Relaxed structures: amorphous SiO2/HfO2 with an oxide layer of 50% Ag and 50% C

Each slab has the added oxide between SiO2 below and HfO2 above. Learned potentials melted, quenched and relaxed it. DFT then relaxed only its middle, for up to 12 steps.

A slab (Ag4C4Hf24O106Si24), relaxed in r2SCAN:
162
Lattice="10.5 0 0 0 10.5 0 0 0 30" pbc="T T F"
O 8.546 9.016 5.45
O 9.991 1.163 5.647
O 8.214 6.169 5.68
O 1.482 3.083 6.075
O 9.409 3.753 6.093
Si 7.879 7.685 6.214
Si 9.007 10.452 6.202
O 6.736 4.058 6.276
O 7.59 0.715 6.418
Si 10.462 2.546 6.436
O 2.165 5.665 6.359
O 6.249 7.796 6.369
Si 8.198 4.75 6.523
O 4.088 3.887 6.696
O 3.49 7.952 6.662
Si 2.477 4.132 6.843
O 5.176 10.099 6.885
Si 4.969 8.501 7.107
Si 5.566 3.624 7.324
Si 2.273 7.023 7.257
O 0.841 7.789 7.306
Si 6.334 0.602 7.437
O 9.816 9.944 7.527
O 5.664 2.043 7.637
O 8.616 7.689 7.651
O 10.492 2.224 8.019
Si 10.016 8.405 8.028
O 8.33 4.993 8.139
O 2.137 4.033 8.428
O 5.89 4.426 8.723
O 4.992 8.235 8.696
O 6.987 0.029 8.802
O 2.608 6.528 8.782
Si 0.89 1.743 9.26
O 1.065 0.097 9.391
Si 7.31 4.896 9.404
Si 2.227 5.158 9.593
O 10.146 7.989 9.613
O 3.881 10.281 9.588
O 2.494 1.93 9.682
Si 4.773 9.024 10.065
Si 2.519 0.361 10.155
O 6.918 6.223 10.287
O 7.915 3.829 10.412
Si 7.379 10.481 10.382
O 0.813 4.984 10.462
O 0.199 2.394 10.553
O 3.412 4.796 10.611
O 8.71 9.682 10.782
O 3.851 8.031 10.931
O 6.053 9.646 10.903
O 7.811 1.403 11.028
Si 9.581 8.36 11.097
Si 0.526 3.699 11.473
Si 8.174 2.874 11.664
O 2.331 10.486 11.7
Si 7.005 6.657 11.88
O 8.484 7.408 11.908
O 0.4 8.613 12.033
Si 3.343 4.529 12.224
O 9.605 3.497 12.31
O 1.887 3.704 12.414
Si 4.004 7.492 12.452
O 5.678 7.458 12.516
O 4.722 3.784 12.623
Si 1.666 9.416 12.746
O 6.986 5.319 12.767
O 3.394 6.044 12.813
O 7.163 2.829 12.921
O 2.941 8.487 13.237
Si 6.168 4.047 13.383
Ag 9.479 0.681 13.652
O 7.391 10.049 13.9
O 1.044 10.322 13.921
C 6.255 10.12 14.132
O 5.106 10.166 14.292
Ag 2.032 1.92 14.708
O 3.197 4.037 14.939
O 6.042 4.05 14.95
O 7.567 7.054 15.136
C 8.618 7.529 15.23
O 9.972 2.544 15.276
O 9.672 8.028 15.255
C 9.593 3.634 15.492
O 9.224 4.713 15.64
C 2.746 4.638 15.982
Ag 0.606 10.175 15.979
O 1.649 5.222 16.11
O 6.208 1.35 16.331
O 3.574 1.601 16.277
Hf 4.949 3.104 16.353
Hf 4.758 0.015 16.892
O 5.808 8.887 16.853
O 3.526 4.558 17.052
Ag 7.246 5.023 17.753
O 8.675 2.947 18.013
O 1.375 3.201 18.029
O 0.409 10.213 18.036
O 5.809 3.241 18.069
O 8.348 7.072 18.109
O 3.014 10.07 18.075
O 0.471 6.827 18.229
O 2.962 7.059 18.184
O 7.999 10.254 18.242
Hf 7.154 1.685 18.278
Hf 1.759 5.206 18.432
Hf 6.802 8.267 18.522
Hf 1.575 1.407 18.645
Hf 1.526 8.477 18.636
O 5.358 0.612 18.702
O 5.782 6.498 18.752
O 0.163 4.922 19.721
Hf 9.444 6.712 19.726
Hf 9.406 3.372 19.838
Hf 4.18 6.838 19.77
Hf 9.317 10.224 19.773
O 0.014 1.51 19.86
O 5.303 8.655 19.905
Hf 4.066 10.216 19.924
O 0.055 8.582 20.007
O 2.886 5.248 20.097
O 2.78 1.331 20.185
O 7.938 1.575 20.209
O 8.2 5.022 20.258
O 8.041 8.537 20.262
O 2.753 8.583 20.272
O 3.978 3.294 21.918
O 9.228 3.295 21.925
O 3.98 6.793 21.916
O 9.23 6.791 21.924
O 3.979 10.29 21.916
O 9.231 10.292 21.925
O 1.45 3.297 22.113
O 6.702 3.299 22.116
O 1.452 6.796 22.115
O 6.704 6.798 22.118
O 1.451 10.297 22.116
O 6.703 10.299 22.116
Hf 2.565 1.548 22.401
Hf 7.817 1.548 22.408
Hf 2.566 5.047 22.401
Hf 7.818 5.048 22.41
Hf 2.567 8.547 22.401
Hf 7.819 8.548 22.409
Hf 5.231 3.297 23.502
Hf 10.483 3.296 23.507
Hf 5.231 6.797 23.503
Hf 10.483 6.796 23.507
Hf 5.23 10.296 23.501
Hf 10.483 10.296 23.508
O 1.129 1.548 23.929
O 3.936 1.545 23.872
O 6.377 1.547 23.929
O 9.187 1.548 23.881
O 1.13 5.046 23.928
O 3.938 5.048 23.873
O 6.377 5.047 23.93
O 9.188 5.048 23.883
O 1.129 8.548 23.928
O 3.937 8.545 23.874
O 6.377 8.549 23.929
O 9.189 8.544 23.882

A slab (Ag4C4Hf24O106Si24), relaxed in r2SCAN:
162
Lattice="10.5 0 0 0 10.5 0 0 0 30" pbc="T T F"
O 1.194 2.421 5.447
O 9.444 0.815 5.806
O 1.853 4.984 5.829
O 3.773 2.955 5.872
O 1.628 7.661 5.924
O 5.391 8.342 6.081
O 7.312 9.922 6.105
O 5.031 0.62 6.221
Si 2.246 3.444 6.164
O 3.962 6.274 6.151
O 1.341 10.381 6.225
Si 0.433 1.247 6.268
O 9.752 8.802 6.395
Si 2.404 6.354 6.519
O 6.418 5.698 6.652
Si 0.856 8.887 6.663
Si 5.823 9.786 6.694
Si 8.786 10.09 6.658
Si 4.861 2.137 6.779
O 6.269 3.005 6.791
Si 5.295 6.881 6.794
Si 6.443 4.4 7.644
O 0.125 1.775 7.772
O 2.088 3.343 7.763
O 2.34 6.485 8.149
O 4.353 1.982 8.33
O 1.108 8.76 8.26
O 5.719 9.681 8.323
O 8.699 10.322 8.273
O 5.27 7.155 8.396
O 5.158 4.375 8.639
O 7.704 4.504 8.675
Si 0.986 2.712 8.752
Si 1.553 7.498 9.162
Si 5.941 8.342 9.252
Si 4.454 3.157 9.444
O 0.121 3.906 9.399
O 7.571 8.203 9.402
O 0.29 6.624 9.65
Si 8.402 9.588 9.675
O 1.58 1.717 9.858
O 3.099 3.847 10.009
Si 7.704 4.608 10.311
Si 0.064 5.202 10.364
O 2.349 8.067 10.444
O 9.782 9.398 10.51
O 5.234 8.338 10.689
O 7.425 10.43 10.68
O 5.181 2.551 10.778
O 9.043 5.302 10.893
O 6.361 5.391 10.853
O 7.676 3.122 10.969
Si 1.739 1.351 11.408
O 2.702 0.053 11.474
Si 2.629 4.178 11.517
O 1.228 5.001 11.498
Si 2.392 8.978 11.796
Si 6.402 2.681 11.873
O 0.287 0.938 11.994
Si 10.173 9.928 12.006
O 2.314 2.692 12.186
O 3.833 5.041 12.151
Si 5.454 5.271 12.223
Si 5.171 8.22 12.308
Si 7.298 10.386 12.311
O 0.896 8.953 12.501
O 6.742 1.351 12.704
O 3.612 8.423 12.696
O 6.02 3.904 12.904
O 5.613 6.745 12.896
O 6.274 9.261 12.855
O 8.796 10.003 12.869
O 8.835 6.925 13.691
C 9.898 6.595 14.028
Ag 3.379 1.701 14.195
O 0.47 6.298 14.335
O 4.39 10.454 14.711
O 0.078 0.648 15.319
Ag 6.837 7.265 15.341
O 9.007 4.125 15.391
C 10.09 10.13 15.592
O 2.806 3.52 15.691
Ag 0.563 3.461 15.805
O 9.606 9.104 15.815
C 8.254 4.341 16.343
O 7.297 5.211 16.335
Hf 5.147 0.128 16.42
O 6.688 1.461 16.449
O 6.424 9.041 16.527
C 3.43 3.205 16.765
O 4.082 2.129 16.899
O 8.382 3.732 17.526
O 3.38 4.042 17.787
O 3.641 10.011 17.886
Ag 1.721 1.665 17.962
O 0.645 10.235 18.132
O 0.678 3.858 18.176
O 3.117 7.081 18.241
Hf 7.011 1.985 18.277
O 5.786 6.949 18.268
O 0.639 7.094 18.292
O 8.309 7.053 18.264
O 5.929 3.672 18.381
Hf 6.969 8.638 18.421
O 6.155 0.118 18.555
Hf 1.899 5.439 18.636
Hf 7.093 5.376 18.571
Hf 2.05 8.786 18.615
O 8.819 1.756 19.182
O 8.668 9.139 19.523
O 3.431 1.796 19.713
Hf 9.958 3.514 19.713
Hf 9.737 7.126 19.708
Hf 4.511 0.104 19.787
Hf 10.028 0.112 19.751
Hf 4.48 3.479 19.814
O 8.668 5.135 19.836
Hf 4.478 7.037 19.822
O 3.334 5.235 20.026
O 5.875 8.694 20.2
O 3.322 8.868 20.151
O 0.575 1.863 20.316
O 5.929 1.908 20.252
O 0.645 5.37 20.255
O 5.895 5.397 20.279
O 0.646 8.798 20.26
O 4.725 0.081 21.904
O 9.976 0.084 21.903
O 4.726 3.581 21.906
O 9.977 3.582 21.905
O 4.725 7.084 21.905
O 9.975 7.084 21.903
O 2.004 0.075 22.1
O 7.254 0.075 22.1
O 2.005 3.575 22.101
O 7.254 3.576 22.102
O 2.004 7.074 22.1
O 7.254 7.074 22.103
Hf 0.891 1.825 22.389
Hf 6.141 1.825 22.388
Hf 0.891 5.325 22.389
Hf 6.141 5.326 22.39
Hf 0.892 8.825 22.387
Hf 6.141 8.825 22.389
Hf 3.477 0.073 23.488
Hf 8.727 0.075 23.489
Hf 3.477 3.574 23.491
Hf 8.728 3.576 23.49
Hf 3.476 7.074 23.49
Hf 8.728 7.075 23.489
O 2.332 1.824 23.915
O 4.773 1.827 23.861
O 7.582 1.825 23.913
O 10.023 1.83 23.862
O 2.331 5.324 23.915
O 4.772 5.329 23.861
O 7.582 5.325 23.917
O 10.023 5.33 23.859
O 2.332 8.824 23.913
O 4.772 8.83 23.862
O 7.582 8.825 23.914
O 10.023 8.83 23.86

A slab (Ag4C4Hf24O106Si24), relaxed in r2SCAN:
162
Lattice="10.5 0 0 0 10.5 0 0 0 29" pbc="T T F"
O 4.05 3.231 5.097
O 6.595 4.036 5.17
O 1.349 4.02 5.35
O 7.47 6.649 5.36
O 6.12 1.372 5.507
O 5.039 7.69 5.515
O 3.249 5.728 5.58
Si 5.555 2.891 5.682
O 6.96 9.418 5.717
Si 2.902 4.169 5.83
O 9.084 4.483 5.768
Si 7.578 5.099 5.934
Si 6.583 7.89 5.996
O 8.576 0.774 6.188
Si 0.034 3.964 6.334
Si 3.808 7.034 6.344
Si 7.029 0.372 6.443
O 2.605 8.134 6.454
O 0.008 2.388 6.722
O 0.534 10.145 6.686
Si 9.966 0.881 6.998
O 5.448 2.96 7.288
Si 1.488 8.949 7.34
O 2.979 3.756 7.421
O 0.316 5.029 7.526
O 6.995 5.216 7.469
O 6.71 7.757 7.621
O 4.504 6.445 7.718
O 0.514 7.755 7.896
O 6.599 0.377 8.067
Si 4.164 3.02 8.245
Si 6.077 6.374 8.188
O 2.411 9.719 8.425
O 9.461 0.794 8.528
Si 0.559 6.25 8.536
O 3.743 1.508 8.653
O 1.274 1.586 9.1
Si 2.548 0.622 9.236
O 1.933 5.8 9.31
O 4.003 3.928 9.591
Si 6.317 0.373 9.676
Si 10.289 1.555 9.728
O 6.271 5.985 9.712
O 9.945 6.45 9.657
O 5.886 1.932 10.144
O 10.037 3.109 10.175
O 5.385 9.589 10.199
Si 2.929 4.963 10.29
O 7.581 0.144 10.704
O 2.713 0.313 10.795
O 10.188 0.496 10.933
O 3.929 6.061 10.922
Si 5.5 5.811 11.116
Si 9.715 6.693 11.226
O 7.986 2.952 11.435
O 9.253 8.264 11.428
Si 6.409 2.76 11.487
Si 9.299 3.841 11.476
O 8.737 5.396 11.461
O 2.222 4.297 11.588
O 5.783 4.276 11.713
Si 5.259 8.735 11.65
O 5.884 7.223 11.857
Si 9.933 9.702 11.856
O 3.669 8.74 11.999
Si 2.51 9.899 12.096
Si 7.266 0.188 12.318
O 0.445 6.471 12.252
O 0.966 9.331 12.255
O 6.408 1.555 12.637
O 6.205 9.536 12.718
O 10.244 3.755 12.787
O 8.782 10.334 12.951
Hf 1.303 5.014 13.199
O 2.784 0.248 13.416
O 2.772 6.414 14.009
O 7.364 3.496 14.288
O 8.704 6.107 14.358
C 2.825 7.528 14.563
C 8.359 7.155 14.722
O 5.22 2.888 14.843
O 1.705 8.233 14.787
O 3.873 8.173 14.921
C 6.384 3.743 14.954
O 8.034 8.226 15.083
Ag 9.512 3.21 15.178
O 1.016 4.631 15.227
Ag 9.472 10.469 15.235
C 5.383 1.639 15.293
Hf 2.801 10.074 15.253
O 4.347 0.949 15.441
O 6.546 1.225 15.624
O 1.131 0.52 15.822
O 6.163 4.679 15.775
Ag 0.853 8.015 16.74
Hf 1.418 4.571 17.166
Ag 6.654 8.387 17.182
O 2.49 6.238 17.302
O 2.928 10.145 17.331
O 8.328 10.242 17.286
O 0.232 2.797 17.381
O 2.768 3.009 17.369
O 8.102 3.049 17.414
O 7.834 6.283 17.468
Hf 6.956 1.213 17.735
Hf 1.591 1.276 17.674
Hf 6.742 4.624 17.803
O 5.62 2.775 17.982
O 4.837 8.008 18.347
O 10.377 4.994 18.516
O 10.269 8.151 18.5
O 5.637 0.149 18.626
O 5.069 5.065 18.792
Hf 9.418 3.02 18.925
Hf 3.607 6.549 18.914
O 0.129 0.854 18.963
Hf 3.952 3.163 19.015
Hf 9.087 6.561 18.969
Hf 3.957 9.721 18.991
Hf 9.269 9.826 19.009
O 2.927 1.293 19.397
O 8.082 1.32 19.453
O 7.983 4.619 19.491
O 2.615 4.655 19.48
O 2.613 8.218 19.567
O 7.974 8.258 19.55
O 3.897 2.969 21.137
O 9.147 2.97 21.132
O 3.895 6.467 21.131
O 9.145 6.468 21.125
O 3.9 9.972 21.136
O 9.149 9.973 21.13
O 1.367 2.97 21.331
O 6.616 2.967 21.329
O 1.364 6.47 21.32
O 6.615 6.469 21.319
O 1.37 9.972 21.33
O 6.617 9.968 21.327
Hf 2.484 1.221 21.621
Hf 7.733 1.219 21.614
Hf 2.481 4.721 21.615
Hf 7.731 4.719 21.608
Hf 2.481 8.219 21.612
Hf 7.731 8.218 21.607
Hf 5.145 2.968 22.722
Hf 10.392 2.969 22.72
Hf 5.144 6.467 22.715
Hf 10.392 6.469 22.712
Hf 5.146 9.966 22.721
Hf 10.395 9.968 22.718
O 1.038 1.22 23.144
O 3.847 1.222 23.101
O 6.29 1.216 23.141
O 9.095 1.221 23.092
O 1.037 4.722 23.138
O 3.845 4.722 23.092
O 6.289 4.72 23.136
O 9.094 4.724 23.088
O 1.039 8.216 23.137
O 3.847 8.217 23.087
O 6.29 8.215 23.137
O 9.096 8.22 23.082

A slab (Ag4C4Hf24O106Si24), relaxed in r2SCAN:
162
Lattice="10.5 0 0 0 10.5 0 0 0 29" pbc="T T F"
O 5.556 5.339 5.051
O 2.915 6.08 5.078
O 3.831 10.454 5.09
O 4.749 7.971 5.171
O 6.627 9.704 5.194
O 1.243 9.675 5.325
O 7.293 3.114 5.603
Si 4.431 6.442 5.556
O 9.223 9.119 5.593
Si 5.069 9.499 5.63
O 1.045 4.351 5.711
O 0.517 7.113 5.71
Si 2.395 0.167 5.888
O 1.891 1.73 5.943
O 9.864 2.401 6.014
Si 6.113 4.17 6.049
Si 1.555 5.878 5.967
Si 0.204 8.68 6.101
Si 7.862 9.688 6.271
Si 0.844 2.901 6.448
O 4.822 3.277 6.521
Si 8.362 2.306 6.58
O 8.015 0.734 6.759
O 4.457 6.346 7.17
O 5.171 9.845 7.229
O 6.718 4.893 7.388
O 2.683 10.059 7.375
O 1.917 5.953 7.548
O 7.599 8.615 7.486
O 0.293 8.938 7.708
Si 4.509 2.993 8.101
O 8.348 3.036 8.051
O 0.941 3.118 8.061
Si 3.371 5.82 8.233
Si 4.021 10.445 8.211
O 3.85 1.557 8.3
Si 7.117 3.914 8.632
O 3.652 4.265 8.65
O 5.896 2.902 8.924
Si 7.681 8.513 9.088
Si 0.27 8.654 9.283
O 3.575 6.789 9.481
O 9.211 8.368 9.598
Si 0.688 3.127 9.685
O 1.018 7.305 9.737
O 6.806 7.285 9.689
O 4.199 9.811 9.655
O 7.153 9.875 9.777
O 7.339 4.763 9.984
O 0.945 9.932 10.027
O 0.778 4.667 10.236
O 1.766 2.038 10.282
O 9.776 2.541 10.303
Si 6.711 6.056 10.752
Si 0.907 6.166 10.889
Si 1.502 0.6 11.026
Si 3.775 6.726 11.077
O 5.162 5.866 11.268
Si 4.214 9.749 11.273
Si 7.259 10.059 11.388
O 2.905 0.128 11.726
O 8.091 0.914 11.67
Si 9.448 1.801 11.726
O 2.365 6.141 11.671
O 3.994 8.202 11.698
O 10.153 6.684 11.789
O 5.684 10.182 11.862
O 0.268 0.863 12.069
O 5.359 2.841 12.147
O 7.605 6.302 12.07
O 8.115 8.827 12.05
Si 8.784 7.352 12.485
O 9.228 2.84 12.938
C 5.579 3.463 13.097
O 9.128 7.473 14.037
O 5.802 4.092 14.053
Ag 9.859 9.403 14.615
O 4.453 9.931 14.716
Ag 10.459 5.865 14.791
Hf 9.643 2.759 14.853
O 0.808 3.746 15.01
O 7.366 1.432 15.055
C 4.517 8.838 15.113
O 10.258 0.939 15.332
C 7.279 0.37 15.541
O 4.606 7.742 15.48
O 1.455 7.288 15.806
O 7.202 9.818 16.007
O 8.624 3.873 16.15
Ag 6.569 4.862 16.322
O 2.589 1.702 16.509
O 1.906 9.329 16.518
O 3.557 4.598 16.649
Hf 1.884 3.677 16.718
C 1.618 8.055 16.752
Hf 0.852 0.481 16.999
O 0.239 2.466 17.732
O 0.65 5.104 17.651
O 9.896 9.904 17.771
O 4.857 10.085 17.854
O 5.699 5.993 18.026
O 1.536 7.726 18.01
Hf 3.83 1.255 18.089
O 5.279 2.692 18.069
Hf 9.288 4.226 18.053
Hf 4.211 4.705 18.536
O 2.715 3.135 18.809
O 8.483 5.81 18.841
O 2.01 0.655 18.863
O 8.195 2.988 19.049
O 7.538 8.336 19.257
O 2.838 5.812 19.418
Hf 0.959 6.195 19.407
O 7.462 0.431 19.497
Hf 5.894 9.6 19.479
Hf 9.163 9.618 19.52
Hf 6.753 6.437 19.611
Hf 1.009 2.349 19.666
Hf 6.509 2.373 19.658
Ag 2.318 9.016 19.802
O 0.103 4.26 20.001
O 4.924 0.904 20.095
O 5.544 4.333 20.116
O 5.172 7.822 20.137
O 10.304 7.902 20.102
O 10.227 0.826 20.171
O 1.158 2.58 21.754
O 6.408 2.58 21.752
O 1.159 6.08 21.756
O 6.409 6.082 21.754
O 1.162 9.575 21.759
O 6.41 9.578 21.755
O 3.882 2.588 21.948
O 9.131 2.579 21.946
O 3.882 9.586 21.95
O 9.133 9.58 21.95
O 3.88 6.091 21.95
O 9.132 6.083 21.95
Hf 4.997 0.836 22.236
Hf 10.247 0.831 22.237
Hf 4.996 4.339 22.236
Hf 10.247 4.331 22.237
Hf 4.999 7.837 22.238
Hf 10.251 7.832 22.242
Hf 2.411 2.586 23.338
Hf 7.659 2.579 23.337
Hf 2.411 6.087 23.342
Hf 7.662 6.081 23.339
Hf 2.414 9.584 23.343
Hf 7.662 9.58 23.339
O 1.116 0.836 23.712
O 6.364 0.834 23.711
O 1.115 4.337 23.712
O 6.365 4.335 23.71
O 1.12 7.831 23.717
O 6.37 7.832 23.712
O 3.557 0.838 23.761
O 8.807 0.83 23.761
O 3.558 4.338 23.762
O 8.806 4.329 23.76
O 3.563 7.839 23.769
O 8.811 7.832 23.767

A slab (Ag4C4Hf24O106Si24), relaxed in r2SCAN:
162
Lattice="10.5 0 0 0 10.5 0 0 0 29" pbc="T T F"
O 7.792 6.409 5.097
O 9.318 0.576 5.211
O 5.131 6.697 5.205
O 0.735 9.336 5.235
O 4.4 3.028 5.287
O 6.5 4.325 5.25
O 9.634 3.344 5.381
O 7.236 1.981 5.536
O 1.735 3.892 5.473
O 2.828 7.731 5.494
O 10.344 5.91 5.588
Si 6.416 5.857 5.672
Si 8.843 1.992 5.871
Si 5.953 2.95 5.852
O 9.013 8.357 5.851
Si 9.833 9.723 5.947
Si 0.259 4.372 5.992
Si 9.035 6.769 6.053
Si 2.049 9.017 6.092
Si 3.193 3.701 6.201
O 2.794 10.474 6.2
Si 3.943 6.858 6.308
O 3.531 5.275 6.682
O 3.059 2.506 7.323
O 6.294 5.914 7.301
O 9.304 1.963 7.44
O 5.747 2.725 7.441
O 4.352 7.884 7.544
O 9.842 10.011 7.547
Si 2.815 0.906 7.552
O 0.318 4.396 7.619
O 8.743 6.346 7.625
O 1.593 8.544 7.575
O 1.346 0.961 8.243
Si 10.226 0.905 8.274
O 3.918 0.04 8.438
Si 7.461 5.685 8.403
O 7.516 4.09 8.72
Si 4.279 8.961 8.806
Si 6.286 3.039 8.92
O 1.49 6.422 8.995
Si 0.637 5.05 9.068
Si 1.593 8.031 9.101
O 5.674 8.974 9.631
O 3.04 8.427 9.734
O 9.739 0.663 9.769
O 6.855 1.773 9.751
O 5.011 3.632 9.751
O 1.478 3.902 9.844
O 7.008 6.359 9.78
O 9.876 5.463 10.035
O 0.408 8.705 9.979
O 8.306 8.999 10.362
Si 9.753 9.71 10.513
Si 6.747 9.028 10.859
Si 6.924 1.534 11.372
Si 1.535 3.512 11.419
Si 4.803 3.732 11.369
Si 6.79 6.132 11.378
O 6.564 10.453 11.649
O 0.774 2.104 11.698
Si 9.793 5.609 11.668
O 3.183 3.61 11.771
O 5.511 5.177 11.758
O 6.553 7.702 11.822
O 8.428 1.869 11.908
O 5.742 2.519 11.991
O 8.162 5.422 11.959
O 10.044 10.256 12.028
O 0.517 4.592 12.175
Si 9.947 1.393 12.442
O 10.108 7.002 12.472
Ag 1.515 6.815 13.629
O 10.075 1.524 14
Ag 9.855 8.835 13.95
O 2.883 1.306 14.208
Ag 9.284 6.175 14.493
O 3.319 6.56 14.637
O 6.666 8.132 14.803
C 2.335 2.083 14.866
Ag 9.351 3.171 15.016
C 5.94 8.869 15.301
O 1.818 2.9 15.516
C 3.335 6.03 15.785
O 5.19 9.644 15.762
O 9.226 9.931 15.781
O 8.662 4.886 15.966
O 0.949 10.346 16.044
C 10.213 0.085 16.268
O 4.467 5.716 16.307
O 2.234 5.825 16.431
O 9.906 0.908 17.245
O 6.778 0.737 17.808
O 3.405 0.797 17.757
O 6.795 3.474 17.789
O 10.366 3.505 17.822
O 6.843 6.004 17.809
O 10.327 6.052 17.829
O 3.342 8.749 17.808
O 6.798 8.75 17.826
O 3.325 3.748 17.925
Hf 8.574 4.881 17.916
Hf 5.223 4.749 18.008
Hf 1.443 4.771 18.042
O 10.345 8.953 18.04
Hf 1.733 10.011 18.027
Hf 8.445 9.999 18.113
Hf 5.088 10.137 18.18
O 1.452 1.065 19.288
Hf 3.319 2.242 19.296
Hf 6.846 2.18 19.324
O 4.888 6.293 19.308
Hf 6.829 7.378 19.309
Hf 10.325 7.421 19.328
Hf 10.274 2.252 19.364
O 1.76 6.297 19.356
Hf 3.329 7.549 19.433
O 8.649 1.004 19.486
O 8.581 6.34 19.547
O 5.055 1.07 19.617
O 1.54 3.564 19.809
O 5.111 3.577 19.779
O 8.566 3.554 19.766
O 8.491 8.823 19.796
O 1.656 8.862 19.811
O 5.073 8.852 19.807
O 3.32 2.433 21.469
O 6.821 2.434 21.471
O 10.323 2.432 21.469
O 3.323 7.685 21.461
O 6.824 7.685 21.463
O 10.323 7.684 21.461
O 3.32 4.959 21.656
O 6.821 4.961 21.659
O 10.323 4.959 21.659
O 3.328 10.212 21.658
O 6.826 10.214 21.655
O 10.322 10.211 21.659
Hf 5.07 3.845 21.949
Hf 1.575 9.096 21.942
Hf 5.076 9.096 21.942
Hf 8.573 9.096 21.945
Hf 1.571 3.842 21.951
Hf 8.571 3.844 21.95
Hf 3.322 6.432 23.045
Hf 6.823 6.433 23.047
Hf 10.324 6.432 23.047
Hf 3.325 1.18 23.052
Hf 6.824 1.18 23.052
Hf 10.323 1.179 23.053
O 1.57 2.473 23.427
O 5.068 2.477 23.425
O 8.575 2.475 23.425
O 1.571 7.725 23.414
O 5.073 7.728 23.416
O 8.575 7.726 23.419
O 1.575 0.03 23.472
O 5.078 0.033 23.474
O 8.571 0.031 23.477
O 1.573 5.283 23.476
O 5.07 5.287 23.471
O 8.572 5.285 23.474

A slab (Ag4C4Hf24O106Si24), relaxed in r2SCAN:
162
Lattice="10.5 0 0 0 10.5 0 0 0 30" pbc="T T F"
O 3.676 7.601 5.495
O 3.082 10.198 5.629
O 5.307 5.463 5.71
O 2.122 2.226 5.792
O 2.661 4.949 5.786
O 0.123 4.007 5.987
O 5.762 9.239 6.002
Si 3.829 6.07 6.092
O 0.396 0.261 6.22
O 7.866 4.524 6.244
O 7.292 7.121 6.236
Si 4.127 9.036 6.174
O 8.884 2.026 6.345
Si 1.704 3.715 6.348
O 8.358 9.813 6.299
Si 1.979 0.696 6.368
Si 6.698 5.622 6.591
Si 9.169 3.607 6.669
Si 7.172 8.71 6.668
Si 9.377 0.523 6.797
O 3.804 6.419 7.675
O 4.008 9.13 7.791
O 2.336 0.606 7.963
O 1.901 3.538 7.951
O 6.119 5.39 8.143
O 9.402 3.874 8.254
O 7.287 8.563 8.302
O 9.405 0.626 8.424
O 8.967 6.445 8.538
Si 3.455 10.267 8.786
Si 4.685 5.792 8.866
Si 9.754 5.168 9.159
O 0.86 5.498 9.211
Si 8.414 7.812 9.213
O 4.608 0.813 9.309
Si 2.042 4.344 9.344
O 3.63 4.696 9.476
O 9.483 8.926 9.622
Si 8.97 10.469 9.836
O 2.812 9.478 10.015
O 4.962 6.764 10.137
O 7.315 0.103 10.159
Si 5.744 0.634 10.527
O 9.173 4.843 10.609
O 7.727 7.401 10.612
O 1.668 3.523 10.691
O 10.012 0.505 10.954
O 6.093 2.086 11.166
Si 3.279 9.497 11.559
O 4.777 10.256 11.583
Si 4.725 6.849 11.749
O 3.591 7.98 12.07
Si 9.076 4.76 12.212
Si 7.648 7.457 12.216
Si 0.466 0.418 12.291
Si 1.333 3.409 12.278
O 4.293 5.394 12.304
O 1.924 10.109 12.272
O 7.972 3.604 12.536
O 6.084 7.185 12.549
O 0.859 1.932 12.621
Si 6.796 2.472 12.595
O 0.105 4.411 12.715
O 8.575 6.215 12.774
O 7.982 8.909 12.827
O 7.468 1.093 13.144
O 2.718 3.584 13.134
O 5.499 3.184 13.357
Si 4.209 4.178 13.354
O 9.956 10.412 13.438
Si 8.329 10.267 13.704
O 4.728 0.467 14.862
O 4.263 4.812 14.896
C 3.584 0.469 15.074
O 2.442 0.446 15.243
O 8.089 10.098 15.254
C 5.996 7.025 15.422
O 5.364 7.99 15.37
O 6.646 6.05 15.466
O 9.436 5.203 15.678
C 3.228 4.979 15.828
Ag 9.424 1.062 16.187
Ag 1.996 3.404 16.248
C 10.177 5.877 16.236
O 3.381 5.871 16.63
O 0.473 6.571 16.733
Ag 6.575 10.348 16.842
O 0.522 2.176 16.86
O 4.126 2.865 16.89
O 7.173 2.88 16.911
Hf 5.747 4.1 17.003
O 6.158 5.761 18.206
O 5.628 0.907 18.539
Ag 3.959 7.574 18.5
O 5.967 8.66 18.5
O 2.204 0.896 18.627
O 9.115 0.917 18.567
O 9.089 6.164 18.638
O 1.882 8.55 18.594
O 2.136 3.466 18.702
O 9.059 8.674 18.657
O 9.206 3.394 18.759
Hf 0.424 2.083 18.942
Hf 3.865 2.055 18.946
Hf 7.466 2.151 18.943
O 5.601 3.398 18.867
Hf 7.421 7.308 19.041
Hf 0.229 7.526 18.98
O 3.889 5.776 20.001
O 0.643 5.872 20.044
Hf 2.203 9.927 20.117
Hf 5.627 9.932 20.134
Hf 9.197 4.747 20.174
Hf 9.095 10.051 20.191
O 0.397 0.563 20.349
Hf 2.254 4.671 20.279
Hf 5.651 4.854 20.256
O 3.928 0.599 20.386
O 7.36 0.644 20.377
O 7.359 5.946 20.533
O 7.437 3.395 20.615
O 3.923 8.657 20.637
O 3.879 3.285 20.68
O 0.403 3.372 20.675
O 0.286 8.56 20.671
O 7.394 8.599 20.668
O 2.15 4.505 22.321
O 5.652 4.508 22.323
O 9.141 4.506 22.325
O 2.148 9.753 22.316
O 5.648 9.756 22.311
O 9.139 9.755 22.313
O 2.152 1.976 22.51
O 5.649 1.979 22.515
O 9.147 1.979 22.512
O 2.151 7.226 22.512
O 5.653 7.225 22.515
O 9.15 7.226 22.512
Hf 0.4 3.093 22.802
Hf 3.901 3.092 22.803
Hf 7.398 3.096 22.806
Hf 0.399 8.341 22.798
Hf 3.903 8.34 22.796
Hf 7.4 8.342 22.796
Hf 2.15 0.503 23.899
Hf 5.648 0.502 23.899
Hf 9.146 0.505 23.898
Hf 2.151 5.755 23.904
Hf 5.652 5.755 23.909
Hf 9.149 5.756 23.908
O 0.401 1.649 24.322
O 3.897 1.648 24.329
O 7.398 1.651 24.329
O 0.401 4.459 24.276
O 3.9 4.458 24.278
O 7.397 4.459 24.287
O 0.401 6.901 24.327
O 3.901 6.9 24.327
O 7.403 6.904 24.331
O 0.392 9.708 24.269
O 3.902 9.706 24.269
O 7.395 9.709 24.27
